Relaxed structures: P63/mmc BaNiO3(11-20) on P21/c Ag2SiS3(001)

2 cells of BaNiO3(11-20) on 2 of Ag2SiS3(001), with [0001] along [110]; the film is strained by −2.0% and −4.1% in the plane and +2.2% along its normal. The learned potential PET-MAD placed the film on the substrate, for up to three pairs of terminations. DFT then relaxed up to 6 Å on each side of the interface, with the rest of the substrate held and the rest of the film rigid, and the same atoms of each slab alone.

The interface (32 Ag, 32 Ba, 32 Ni, 96 O, 48 S and 16 Si atoms), relaxed in r2SCAN+rVV10:
256
Lattice="6.5875 6.6115 0 -6.5875 6.6115 0 0 0 60.48" pbc="T T F"
Ag -2.285 3.221 7.423
Ag -2.285 9.833 7.423
S -0.425 1.69 7.583
S -4.018 4.848 7.557
S 2.569 4.848 7.557
S -0.425 8.301 7.583
Ag 0.416 3.919 8.425
Ag 0.416 10.531 8.425
S -3.489 7.799 9.214
S 3.099 7.799 9.214
Si -3.353 5.642 9.376
Si 3.235 5.642 9.376
Si -1.311 7.685 9.381
Si 5.276 7.685 9.381
S -1.199 5.536 9.65
S 5.388 5.536 9.65
Ag 1.721 2.577 10.798
Ag 1.721 9.189 10.798
S -4.321 4.996 11.132
S 2.267 4.996 11.132
S -0.692 2.011 11.152
S -0.692 8.623 11.152
Ag -2.392 3.529 12.29
Ag -5.782 6.835 12.321
Ag 0.806 6.835 12.321
Ag -2.392 10.14 12.29
S -3.848 8.288 13.417
S 2.739 8.288 13.417
S -0.908 5.317 13.469
S -0.908 11.929 13.469
Ag -3.317 5.88 13.949
Ag 3.27 5.88 13.949
S -0.403 2.176 14.91
S -0.403 8.787 14.91
Si 1.756 2.28 15.169
Si -0.293 4.332 15.206
Si 1.756 8.891 15.169
Si -0.293 10.943 15.206
S 1.866 4.436 15.466
S 1.866 11.047 15.466
Ag -1.807 7.343 16.426
Ag 4.781 7.343 16.426
S -4.216 7.906 16.906
S 2.371 7.906 16.906
S -1.276 4.935 16.958
S -1.276 11.547 16.958
Ag -2.732 3.083 18.085
Ag -5.93 6.388 18.054
Ag 0.658 6.388 18.054
Ag -2.732 9.694 18.085
S -0.799 1.629 19.182
S -4.446 4.6 19.233
S 2.142 4.6 19.233
S -0.798 8.241 19.182
Ag -0.268 4.037 19.713
Ag -0.268 10.649 19.713
S -3.94 7.742 20.674
S 2.647 7.742 20.674
Si -1.782 7.638 20.933
Si 4.806 7.638 20.933
Si -3.831 5.585 20.971
Si 2.757 5.585 20.971
S -1.672 5.482 21.23
S 4.916 5.482 21.23
Ag 1.243 2.574 22.19
Ag 1.243 9.186 22.19
S -1.167 2.011 22.67
S -4.814 4.982 22.722
S 1.774 4.982 22.722
S -1.167 8.623 22.67
Ag -2.88 3.529 23.819
Ag -6.27 6.835 23.85
Ag 0.318 6.835 23.85
Ag -2.88 10.14 23.819
S -1.252 5.175 24.982
S 5.093 5.464 24.97
S 2.282 8.245 25.024
S -4.383 8.328 24.971
Ag -3.606 5.976 25.22
Ag 2.658 5.809 25.544
S -0.909 8.98 26.283
Si 1.232 9.049 26.648
S -0.892 2.107 26.657
Si -0.719 11.133 26.657
S 1.448 11.193 26.74
Si 1.284 2.178 26.818
Si -0.77 4.266 26.82
S 1.407 4.341 27.118
Ag -2.295 7.342 27.564
Ag 3.22 6.533 28.363
S -4.628 7.681 28.439
S -1.8 5.008 28.486
S -1.408 11.677 28.544
S 1.665 8.401 28.608
Ag 0.193 6.469 28.683
Ag -0.831 1.084 29.078
O 0.291 2.915 30.582
O 0.976 5.58 30.614
O 3.596 6.227 30.637
O 4.3 8.823 30.573
Ba 2.683 10.465 31.715
Ni -0.998 2.586 31.805
O 2.494 4.041 31.833
Ni 0.636 4.239 31.79
O -1.219 4.434 31.848
Ni 2.286 5.894 31.832
O 5.806 7.334 31.807
Ni 3.942 7.543 31.823
Ba -4.626 7.97 31.763
Ba -1.366 11.209 31.808
Ba -0.631 7.183 31.882
O 2.091 7.753 31.867
O 0.348 2.884 33.078
O 0.934 5.58 33.106
O 3.649 6.198 33.108
O 4.238 8.902 33.087
O -2.942 6.254 33.292
O -2.301 8.896 33.312
O 0.337 9.537 33.301
O 1.002 12.181 33.279
O 2.515 10.68 34.548
Ba 2.548 4 34.62
Ba -1.248 4.485 34.614
Ni -4.268 5.909 34.553
Ba 5.865 7.303 34.608
O -0.787 7.38 34.595
Ni -2.629 7.568 34.578
O -4.468 7.75 34.571
Ba 2.072 7.821 34.627
Ni -0.979 9.221 34.584
Ni 0.675 10.866 34.56
O -1.166 11.059 34.583
O -2.957 6.24 35.824
O -2.301 8.887 35.842
O 0.347 9.555 35.834
O 1.006 12.186 35.815
O 0.343 2.922 36.233
O 0.988 5.58 36.234
O 3.637 6.227 36.233
O 4.282 8.885 36.234
Ni -0.981 2.6 37.494
O 2.508 4.056 37.495
Ni 0.666 4.252 37.494
O -1.177 4.447 37.494
Ni 2.313 5.905 37.494
Ba -0.714 7.289 37.494
O 5.801 7.361 37.495
Ni 3.959 7.558 37.494
Ba -4.542 7.826 37.493
O 2.117 7.753 37.494
Ba 2.58 10.594 37.494
Ba -1.248 11.132 37.493
O 0.343 2.924 38.756
O 0.989 5.581 38.754
O 3.637 6.23 38.756
O 4.283 8.887 38.754
O -2.951 6.227 39.102
O -2.306 8.885 39.103
O 0.343 9.533 39.102
O 0.988 12.191 39.103
Ba 2.58 3.983 40.364
Ba -1.248 4.521 40.363
Ni -4.275 5.905 40.364
Ba 5.874 7.289 40.364
O -0.786 7.361 40.365
Ni -2.628 7.558 40.364
O -4.47 7.753 40.363
Ba 2.046 7.826 40.363
Ni -0.981 9.211 40.364
O 2.508 10.667 40.365
Ni 0.666 10.864 40.364
O -1.177 11.058 40.363
O -2.951 6.23 41.626
O -2.305 8.887 41.624
O 0.343 9.536 41.626
O 0.989 12.193 41.624
O 0.343 2.922 41.972
O 0.988 5.58 41.973
O 3.637 6.227 41.972
O 4.282 8.885 41.973
Ni -0.981 2.6 43.234
O 2.508 4.056 43.234
Ni 0.666 4.252 43.233
O -1.177 4.447 43.233
Ni 2.313 5.905 43.234
Ba -0.714 7.289 43.233
O 5.801 7.361 43.234
Ni 3.959 7.558 43.233
Ba -4.542 7.826 43.233
O 2.117 7.753 43.233
Ba 2.58 10.594 43.233
Ba -1.248 11.132 43.233
O 0.343 2.924 44.495
O 0.989 5.581 44.494
O 3.637 6.23 44.495
O 4.283 8.887 44.494
O -2.951 6.227 44.841
O -2.306 8.885 44.843
O 0.343 9.533 44.841
O 0.988 12.191 44.843
Ba 2.58 3.983 46.103
Ba -1.248 4.521 46.102
Ni -4.275 5.905 46.103
Ba 5.874 7.289 46.103
O -0.786 7.361 46.104
Ni -2.628 7.558 46.103
O -4.47 7.753 46.103
Ba 2.046 7.826 46.102
Ni -0.981 9.211 46.103
O 2.508 10.667 46.104
Ni 0.666 10.864 46.103
O -1.177 11.058 46.103
O -2.951 6.23 47.365
O -2.305 8.887 47.363
O 0.343 9.536 47.365
O 0.989 12.193 47.363
O 0.336 2.931 47.8
O 0.994 5.569 47.801
O 3.629 6.237 47.8
O 4.288 8.874 47.801
Ba -0.739 7.306 48.962
Ba -4.52 7.802 48.96
Ba 2.555 10.612 48.962
Ba -1.226 11.107 48.96
Ni -0.981 2.598 49.062
O 2.512 4.056 49.055
Ni 0.666 4.251 49.061
O -1.181 4.444 49.052
Ni 2.313 5.904 49.062
O 5.806 7.362 49.055
Ni 3.96 7.557 49.061
O 2.113 7.749 49.052
O 0.345 2.923 50.344
O 0.986 5.579 50.342
O 3.639 6.229 50.344
O 4.28 8.885 50.342
O -2.933 6.208 50.527
O -2.326 8.899 50.529
O 0.361 9.514 50.527
O 0.968 12.204 50.529
Ba 2.713 3.838 51.743
Ba -1.387 4.658 51.743
Ba 6.007 7.144 51.743
Ba 1.907 7.963 51.743
Ni -4.274 5.902 51.842
O -0.764 7.343 51.799
Ni -2.628 7.556 51.842
O -4.493 7.766 51.8
Ni -0.98 9.208 51.842
O 2.53 10.648 51.799
Ni 0.666 10.862 51.842
O -1.199 11.072 51.8
O -2.949 6.23 53.032
O -2.306 8.882 53.034
O 0.345 9.535 53.032
O 0.988 12.188 53.034

The strained slab of P63/mmc BaNiO3(11-20) alone (32 Ba, 32 Ni and 96 O atoms), relaxed in r2SCAN+rVV10:
160
Lattice="6.5875 6.6115 0 -6.5875 6.6115 0 0 0 35.84" pbc="T T F"
O 0.355 2.94 6.701
O 1.013 5.579 6.701
O 3.649 6.245 6.701
O 4.307 8.885 6.701
Ni -0.963 2.607 7.887
O 2.544 4.053 7.923
Ni 0.684 4.26 7.887
O -1.176 4.466 7.923
Ni 2.331 5.912 7.887
O 5.838 7.358 7.923
Ni 3.978 7.565 7.887
O 2.118 7.772 7.923
Ba -0.562 7.16 7.971
Ba -4.655 7.972 7.971
Ba 2.731 10.465 7.971
Ba -1.361 11.278 7.971
O 0.385 2.91 9.201
O 0.983 5.609 9.201
O 3.679 6.216 9.201
O 4.277 8.914 9.201
O -2.933 6.243 9.419
O -2.283 8.89 9.419
O 0.361 9.549 9.419
O 1.011 12.196 9.419
Ba 2.572 4.021 10.728
Ba -1.201 4.5 10.727
Ni -4.255 5.914 10.693
Ba 5.865 7.326 10.728
O -0.767 7.379 10.7
Ni -2.608 7.567 10.693
O -4.449 7.755 10.7
Ba 2.092 7.806 10.727
Ni -0.961 9.22 10.693
O 2.527 10.685 10.7
Ni 0.686 10.873 10.693
O -1.155 11.06 10.7
O -2.935 6.246 11.949
O -2.281 8.888 11.949
O 0.359 9.552 11.949
O 1.013 12.194 11.949
O 0.363 2.931 12.353
O 1.008 5.589 12.354
O 3.656 6.237 12.353
O 4.301 8.895 12.354
Ni -0.961 2.609 13.615
O 2.527 4.065 13.616
Ni 0.685 4.261 13.615
O -1.157 4.456 13.614
Ni 2.332 5.915 13.615
Ba -0.694 7.298 13.615
O 5.821 7.371 13.616
Ni 3.979 7.567 13.615
Ba -4.522 7.836 13.614
O 2.137 7.762 13.614
Ba 2.6 10.604 13.615
Ba -1.228 11.141 13.614
O 0.363 2.934 14.877
O 1.009 5.591 14.875
O 3.656 6.239 14.877
O 4.303 8.896 14.875
O -2.931 6.237 15.223
O -2.286 8.895 15.224
O 0.363 9.542 15.223
O 1.008 12.2 15.224
Ba 2.6 3.992 16.484
Ba -1.228 4.53 16.484
Ni -4.255 5.915 16.485
Ba 5.894 7.298 16.484
O -0.766 7.371 16.485
Ni -2.608 7.567 16.484
O -4.451 7.762 16.484
Ba 2.065 7.836 16.484
Ni -0.961 9.221 16.485
O 2.527 10.677 16.485
Ni 0.685 10.873 16.484
O -1.157 11.068 16.484
O -2.931 6.239 17.746
O -2.285 8.896 17.745
O 0.363 9.545 17.746
O 1.009 12.202 17.745
O 0.363 2.931 18.092
O 1.008 5.589 18.094
O 3.656 6.237 18.092
O 4.301 8.895 18.094
Ni -0.961 2.609 19.354
O 2.527 4.065 19.355
Ni 0.685 4.261 19.354
O -1.157 4.456 19.354
Ni 2.332 5.915 19.354
Ba -0.694 7.298 19.354
O 5.821 7.371 19.355
Ni 3.979 7.567 19.354
Ba -4.522 7.836 19.353
O 2.137 7.762 19.354
Ba 2.6 10.604 19.354
Ba -1.228 11.141 19.353
O 0.363 2.934 20.616
O 1.009 5.591 20.614
O 3.656 6.239 20.616
O 4.303 8.896 20.614
O -2.931 6.237 20.962
O -2.286 8.895 20.963
O 0.363 9.542 20.962
O 1.008 12.2 20.963
Ba 2.6 3.992 22.223
Ba -1.228 4.53 22.223
Ni -4.255 5.915 22.224
Ba 5.894 7.298 22.223
O -0.766 7.371 22.224
Ni -2.608 7.567 22.223
O -4.451 7.762 22.223
Ba 2.065 7.836 22.223
Ni -0.961 9.221 22.224
O 2.527 10.677 22.224
Ni 0.685 10.873 22.223
O -1.157 11.068 22.223
O -2.931 6.239 23.486
O -2.285 8.896 23.484
O 0.363 9.545 23.486
O 1.009 12.202 23.484
O 0.355 2.94 23.92
O 1.014 5.578 23.921
O 3.649 6.246 23.92
O 4.308 8.884 23.921
Ba -0.719 7.315 25.082
Ba -4.5 7.811 25.08
Ba 2.574 10.621 25.082
Ba -1.206 11.117 25.08
Ni -0.961 2.607 25.182
O 2.532 4.066 25.175
Ni 0.685 4.26 25.182
O -1.161 4.453 25.172
Ni 2.333 5.913 25.182
O 5.826 7.372 25.175
Ni 3.979 7.566 25.182
O 2.132 7.759 25.172
O 0.365 2.932 26.464
O 1.006 5.589 26.462
O 3.658 6.238 26.464
O 4.3 8.895 26.462
O -2.913 6.218 26.648
O -2.306 8.908 26.65
O 0.381 9.524 26.648
O 0.988 12.214 26.65
Ba 2.733 3.848 27.864
Ba -1.367 4.667 27.864
Ba 6.027 7.154 27.864
O -0.744 7.352 27.919
O -4.473 7.775 27.92
Ba 1.926 7.973 27.864
O 2.55 10.658 27.919
O -1.18 11.081 27.92
Ni -4.254 5.912 27.963
Ni -2.608 7.566 27.963
Ni -0.961 9.217 27.963
Ni 0.685 10.871 27.963
O -2.929 6.239 29.152
O -2.286 8.892 29.154
O 0.365 9.545 29.152
O 1.008 12.197 29.154

The interface (32 Ag, 32 Ba, 32 Ni, 96 O, 48 S and 16 Si atoms), relaxed in r2SCAN+rVV10:
256
Lattice="6.5875 6.6115 0 -6.5875 6.6115 0 0 0 60.48" pbc="T T F"
Ag -5.535 6.537 7.442
Ag 1.052 6.537 7.442
S -0.57 1.668 7.518
S -0.57 8.28 7.518
S -4.018 4.672 7.661
S 2.569 4.672 7.661
Ag 0.326 3.821 8.449
Ag 0.326 10.433 8.449
S -3.502 7.777 9.223
S 3.085 7.777 9.223
Si -3.387 5.605 9.428
Si 3.2 5.605 9.428
Si -1.341 7.645 9.358
Si 5.247 7.645 9.358
S -1.24 5.491 9.671
S 5.347 5.491 9.671
Ag 1.731 2.574 10.814
Ag 1.731 9.185 10.814
S -0.695 2.005 11.108
S -0.695 8.616 11.108
S -4.335 4.991 11.202
S 2.252 4.991 11.202
Ag -2.392 3.529 12.3
Ag -5.782 6.835 12.331
Ag 0.806 6.835 12.331
Ag -2.392 10.14 12.3
S -3.848 8.288 13.428
S 2.739 8.288 13.428
S -0.908 5.317 13.48
S -0.908 11.929 13.48
Ag -3.317 5.88 13.959
Ag 3.27 5.88 13.959
S -0.403 2.176 14.92
S -0.403 8.787 14.92
Si 1.756 2.28 15.179
Si -0.293 4.332 15.217
Si 1.756 8.891 15.179
Si -0.293 10.943 15.217
S 1.866 4.436 15.476
S 1.866 11.047 15.476
Ag -1.807 7.343 16.437
Ag 4.781 7.343 16.437
S -4.216 7.906 16.916
S 2.371 7.906 16.916
S -1.276 4.935 16.968
S -1.276 11.547 16.968
Ag -2.732 3.083 18.096
Ag -5.93 6.388 18.064
Ag 0.658 6.388 18.064
Ag -2.732 9.694 18.096
S -0.799 1.629 19.192
S -4.446 4.6 19.244
S 2.142 4.6 19.244
S -0.798 8.241 19.192
Ag -0.268 4.037 19.724
Ag -0.268 10.649 19.724
S -3.94 7.742 20.684
S 2.647 7.742 20.684
Si -1.782 7.638 20.943
Si 4.806 7.638 20.943
Si -3.831 5.585 20.981
Si 2.757 5.585 20.981
S -1.672 5.482 21.24
S 4.916 5.482 21.24
Ag 1.243 2.574 22.201
Ag 1.243 9.186 22.201
S -1.167 2.011 22.681
S -4.814 4.982 22.733
S 1.774 4.982 22.733
S -1.167 8.623 22.681
Ag -2.88 3.529 23.829
Ag -2.88 10.14 23.829
Ag -6.27 6.835 23.86
Ag 0.318 6.835 23.86
S -4.177 8.18 24.917
S 2.144 8.413 24.972
S -1.336 11.866 24.997
S -1.424 5.345 25.075
Ag 2.895 6.053 25.21
Ag -3.854 5.762 25.579
S -0.683 2.146 26.284
Si 1.473 2.322 26.628
Si -0.605 4.286 26.678
S 1.542 4.487 26.738
S -0.953 8.789 26.658
Si 1.203 8.909 26.8
Si -0.883 10.968 26.846
S 1.286 11.077 27.126
Ag 4.29 7.345 27.563
Ag -3.017 6.317 28.371
S 1.956 7.857 28.448
S 4.609 5.016 28.489
S -4.557 8.208 28.497
Ag -3.183 3.226 28.685
S -1.22 4.69 28.652
Ag -1.897 8.896 29.116
O -3.801 4.248 30.608
O -3.153 6.882 30.633
O -0.567 7.577 30.565
O 0.144 10.173 30.576
Ba 1.078 5.971 31.73
Ba 1.811 1.903 31.805
Ba 5.17 5.234 31.75
Ni -3.484 5.564 31.828
O -5.336 5.765 31.829
Ni -1.839 7.224 31.823
O 1.66 8.665 31.837
Ni -0.189 8.877 31.788
O -2.054 9.087 31.791
Ni 1.455 10.519 31.788
Ba -2.168 2.66 31.876
O -1.625 5.377 31.869
O -3.79 4.214 33.099
O -3.186 6.927 33.103
O -0.481 7.53 33.08
O 0.101 10.22 33.066
O -0.471 0.977 33.301
O 0.16 3.619 33.292
O 2.803 4.289 33.27
O 3.476 6.937 33.281
Ni 3.137 5.609 34.544
O 1.296 5.8 34.541
O 1.687 2.119 34.575
Ni -0.152 2.3 34.576
O -1.993 2.486 34.586
Ni 1.489 3.959 34.553
Ba -1.554 5.357 34.631
O 4.978 5.417 34.561
Ba -5.362 5.834 34.618
Ni 4.79 7.255 34.568
Ba 1.716 8.637 34.611
Ba -2.066 9.163 34.606
O -0.481 0.977 35.832
O 0.179 3.627 35.825
O 2.808 4.295 35.806
O 3.465 6.921 35.814
O -3.78 4.271 36.227
O -3.135 6.929 36.228
O -0.487 7.577 36.227
O 0.158 10.235 36.228
Ba 1.75 2.026 37.489
Ba -2.078 2.564 37.488
Ba 5.044 5.332 37.489
O -1.616 5.405 37.49
Ni -3.458 5.601 37.489
O -5.3 5.796 37.488
Ba 1.216 5.87 37.488
Ni -1.811 7.255 37.489
O 1.678 8.711 37.49
Ni -0.164 8.907 37.489
O -2.006 9.102 37.488
Ni 1.483 10.56 37.489
O -3.134 6.931 38.749
O 0.159 10.236 38.749
O -3.781 4.274 38.751
O -0.487 7.579 38.751
O -0.487 0.965 39.097
O 0.158 3.623 39.098
O 2.807 4.271 39.097
O 3.452 6.929 39.098
O 1.678 2.099 40.359
Ni -0.164 2.296 40.358
O -2.006 2.49 40.358
Ni 1.483 3.949 40.359
Ba -1.543 5.332 40.358
O 4.972 5.405 40.359
Ni 3.13 5.601 40.358
O 1.287 5.796 40.358
Ba -5.372 5.87 40.358
Ni 4.777 7.255 40.359
Ba 1.75 8.638 40.358
Ba -2.078 9.176 40.358
O -0.487 0.968 41.62
O 0.159 3.625 41.619
O 2.807 4.274 41.62
O 3.453 6.931 41.619
O -3.78 4.271 41.967
O -3.135 6.929 41.968
O -0.487 7.577 41.967
O 0.158 10.235 41.968
Ba 1.75 2.026 43.228
Ba -2.078 2.564 43.227
Ba 5.044 5.332 43.228
O -1.616 5.405 43.229
Ni -3.458 5.601 43.228
O -5.3 5.796 43.228
Ba 1.216 5.87 43.227
Ni -1.811 7.255 43.228
O 1.678 8.711 43.229
Ni -0.164 8.907 43.228
O -2.006 9.102 43.228
Ni 1.483 10.56 43.228
O -3.781 4.274 44.49
O -3.134 6.931 44.488
O -0.487 7.579 44.49
O 0.159 10.236 44.488
O -0.487 0.965 44.836
O 0.158 3.623 44.837
O 2.807 4.271 44.836
O 3.452 6.929 44.837
O 1.678 2.099 46.098
Ni -0.164 2.296 46.097
O -2.006 2.49 46.097
Ni 1.483 3.949 46.098
Ba -1.543 5.332 46.097
O 4.972 5.405 46.098
Ni 3.13 5.601 46.097
O 1.287 5.796 46.097
Ba -5.372 5.87 46.097
Ni 4.777 7.255 46.098
Ba 1.75 8.638 46.097
Ba -2.078 9.176 46.097
O -0.487 0.968 47.36
O 0.159 3.625 47.358
O 2.807 4.274 47.36
O 3.453 6.931 47.358
O -3.788 4.28 47.794
O -3.129 6.918 47.795
O -0.494 7.586 47.794
O 0.164 10.224 47.795
Ba 1.725 2.044 48.956
Ba -2.056 2.539 48.954
Ba 5.019 5.349 48.956
O -1.611 5.406 49.05
O -5.304 5.793 49.046
Ba 1.238 5.845 48.954
O 1.682 8.712 49.05
O -2.011 9.099 49.046
Ni -3.458 5.6 49.056
Ni -1.81 7.253 49.056
Ni -0.164 8.906 49.056
Ni 1.483 10.559 49.056
O -3.779 4.272 50.338
O -3.137 6.929 50.337
O -0.485 7.578 50.338
O 0.157 10.235 50.337
O -0.469 0.946 50.522
O 0.138 3.636 50.524
O 2.825 4.252 50.522
O 3.432 6.942 50.524
Ba -1.41 5.188 51.738
Ba -5.511 6.007 51.738
Ba 1.883 8.493 51.738
Ba -2.217 9.313 51.738
O 1.7 2.08 51.793
Ni -0.164 2.294 51.837
O -2.029 2.504 51.794
Ni 1.484 3.946 51.837
O 4.994 5.386 51.793
Ni 3.13 5.6 51.837
O 1.265 5.809 51.794
Ni 4.778 7.252 51.837
O -0.485 0.968 53.027
O 0.158 3.62 53.028
O 2.809 4.273 53.027
O 3.452 6.926 53.028
